Relaxed structures: Pm-3m TiRu(100) on P42/mnm SnO2(100)

3 cells of TiRu(100) on 2 of SnO2(100), with [010] along [001]; the film is strained by +4.6% and +3.4% in the plane and −1.1% along its normal. The learned potential PET-MAD placed the film on the substrate, for up to three pairs of terminations. DFT then relaxed up to 6 Å on each side of the interface, with the rest of the substrate held and the rest of the film rigid, and the same atoms of each slab alone.

The interface (32 O, 12 Ru, 16 Sn and 12 Ti atoms), relaxed in r2SCAN+rVV10:
72
Lattice="3.2048 0 0 0 9.5039 0 0 0 44.8" pbc="T T F"
O 3.204 1.725 7.015
O 3.204 6.477 7.015
Sn 1.601 2.321 8.05
Sn 1.601 7.073 8.05
O 0 3.425 8.909
O 0 8.177 8.909
O 1.601 0.973 9.567
O 1.601 5.725 9.567
Sn 3.203 0.005 10.451
Sn 3.203 4.757 10.451
O 1.601 3.822 11.359
O 1.601 8.574 11.359
O 0 1.451 11.91
O 0 6.203 11.91
Sn 1.602 2.376 12.823
Sn 1.602 7.128 12.823
O 0 3.3 13.747
O 0 8.052 13.747
O 1.602 0.923 14.276
O 1.602 5.676 14.276
Sn 0 0 15.199
Sn 0 4.752 15.199
O 1.602 3.828 16.123
O 1.602 8.58 16.123
O 0 1.452 16.652
O 0 6.204 16.652
Sn 1.602 2.376 17.575
Sn 1.602 7.128 17.575
O 0 3.3 18.499
O 0 8.052 18.499
O 1.602 0.923 19.028
O 1.602 5.676 19.028
Sn 0 0 19.951
Sn 0 4.752 19.951
O 1.602 3.829 20.902
O 1.602 8.601 20.879
O 3.204 1.439 21.439
O 3.204 6.212 21.386
Sn 1.601 2.367 22.341
Sn 1.601 7.139 22.295
O 3.203 3.284 23.309
O 3.202 8.037 23.254
O 1.603 5.675 23.741
O 1.599 0.921 23.844
Sn 3.204 4.798 24.701
Sn 3.199 9.498 24.771
O 3.171 2.135 26.157
O 1.148 6.911 26.955
Ti 1.568 2.188 27.125
Ti 0.112 8.497 27.519
Ti 0.092 5.346 27.554
Ru 1.614 0.457 28.963
Ru 1.61 3.877 28.973
Ru 1.675 6.921 29.061
Ti 0.046 2.166 30.393
Ti 0.045 5.328 30.567
Ti 0.047 8.518 30.555
Ru 1.661 0.608 31.946
Ru 1.661 3.732 31.949
Ru 1.667 6.923 31.977
Ti 0.057 2.17 33.524
Ti 0.057 5.338 33.524
Ti 0.057 8.506 33.524
Ru 1.665 0.589 34.96
Ru 1.665 3.757 34.96
Ru 1.665 6.925 34.96
Ti 0.06 2.17 36.611
Ti 0.06 5.338 36.611
Ti 0.06 8.506 36.611
Ru 1.666 0.588 37.776
Ru 1.666 3.756 37.776
Ru 1.666 6.924 37.776

The strained slab of Pm-3m TiRu(100) alone (12 Ru and 12 Ti atoms), relaxed in r2SCAN+rVV10:
24
Lattice="3.2048 0 0 0 9.5039 0 0 0 24" pbc="T T F"
Ti 3.195 2.183 6.948
Ti 3.195 5.351 6.948
Ti 3.195 8.519 6.948
Ru 1.593 0.599 8.229
Ru 1.593 3.767 8.229
Ru 1.593 6.935 8.229
Ti 3.195 2.183 9.853
Ti 3.195 5.351 9.853
Ti 3.195 8.519 9.853
Ru 1.592 0.599 11.258
Ru 1.592 3.767 11.258
Ru 1.592 6.935 11.258
Ti 3.193 2.183 12.829
Ti 3.193 5.351 12.829
Ti 3.193 8.518 12.829
Ru 1.596 0.601 14.264
Ru 1.596 3.769 14.264
Ru 1.596 6.937 14.264
Ti 3.196 2.182 15.916
Ti 3.196 5.35 15.916
Ti 3.196 8.518 15.916
Ru 1.597 0.601 17.08
Ru 1.597 3.768 17.08
Ru 1.597 6.936 17.08
